Relaxed point defects in Zr3Te (I-4)

Each is one defect in a periodic cell, named by the atoms that it adds and removes. Nearby atoms may have rearranged, and its site needn't be the most stable one. Unless it was free, the lattice is the bulk crystal's, which may come from another functional.

One interstitial H atom (HTe8Zr24), relaxed in r2SCAN with the lattice free:
33
Lattice="5.7053 -5.7038 2.8367 -0.0015 11.4026 -0.007 0.0061 -0.007 11.3208" pbc="T T T"
Zr 0.187 1.604 1.282
Te 2.389 -0.374 1.535
Zr 1.15 4.744 2.584
Zr 2.124 8.164 2.75
Zr 3.198 2.131 2.885
Zr 4.745 -1.191 3.019
Te 0.349 2.396 4.105
Zr 5.491 4.064 4.121
Zr 1.611 -0.216 4.365
Te 3.281 6.041 4.352
Zr 4.527 0.928 5.418
Zr 3.557 -2.499 5.589
Zr 2.478 3.548 5.71
Zr 0.942 6.85 5.879
Zr 0.2 1.599 6.94
Te 5.342 3.271 6.941
Te 2.412 -0.375 7.198
Zr 4.08 5.884 7.171
Zr 1.169 4.736 8.28
Zr 2.145 8.177 8.41
Zr 3.22 2.123 8.544
Zr 4.758 -1.181 8.714
Te 0.355 2.38 9.766
Zr 5.51 4.06 9.777
Zr 1.621 -0.215 10.017
Te 3.3 6.032 10.009
Zr 4.532 0.925 11.119
Zr 3.556 -2.51 11.243
Zr 2.484 3.537 11.378
Zr 0.943 6.847 11.499
Te 5.343 3.284 12.604
H 5.7 -0.025 12.727
Zr 4.073 5.886 12.835

One Zr vacancy (Te12Zr35), relaxed in r2SCAN:
47
Lattice="0 11.3914 0 5.6957 -5.6957 8.4971 22.7828 0 16.9942" pbc="T T T"
Zr 2.108 8.187 2.755
Zr 3.272 2.113 2.93
Zr 5.489 4.092 4.123
Te 3.303 6.079 4.37
Zr 4.53 0.918 5.449
Zr 6.853 10.417 5.444
Te 5.309 3.28 6.933
Te 6.031 -3.331 7.067
Zr 7.306 5.419 7.136
Te 8.963 0.37 7.24
Zr 10.236 6.626 8.275
Zr 9.284 3.248 8.455
Zr 8.145 -2.129 8.605
Zr 6.614 1.181 8.717
Te 11.775 2.397 9.782
Te 11.023 8.975 9.79
Zr 13.01 -0.241 10.042
Zr 9.782 0.217 10.04
Te 8.008 5.453 9.989
Zr 15.023 8.927 11.252
Zr 13.857 3.638 11.371
Zr 10.425 4.526 11.509
Zr 12.374 6.835 11.523
Te 16.687 3.309 12.604
Zr 11.646 1.636 12.661
Te 13.832 -0.374 12.86
Zr 15.457 5.944 12.921
Zr 13.514 -3.223 14.089
Zr 14.594 2.125 14.255
Zr 16.174 -1.223 14.373
Zr 18.024 1.171 14.357
Zr 17.304 7.316 15.431
Zr 16.827 4.079 15.465
Te 19.476 5.307 15.713
Zr 18.302 -0.913 16.812
Zr 19.158 2.469 16.894
Zr 20.316 7.794 17.059
Zr 21.831 4.569 17.189
Zr 22.541 -1.617 18.249
Te 20.537 0.49 18.527
Zr 21.625 6.633 19.607
Zr 23.974 4.801 19.655
Te 23.204 2.321 20.985
Zr 24.433 -0.266 21.384
Zr 26.372 -2.485 22.592
Zr 25.233 3.566 22.723
Zr 26.841 -5.493 24.147
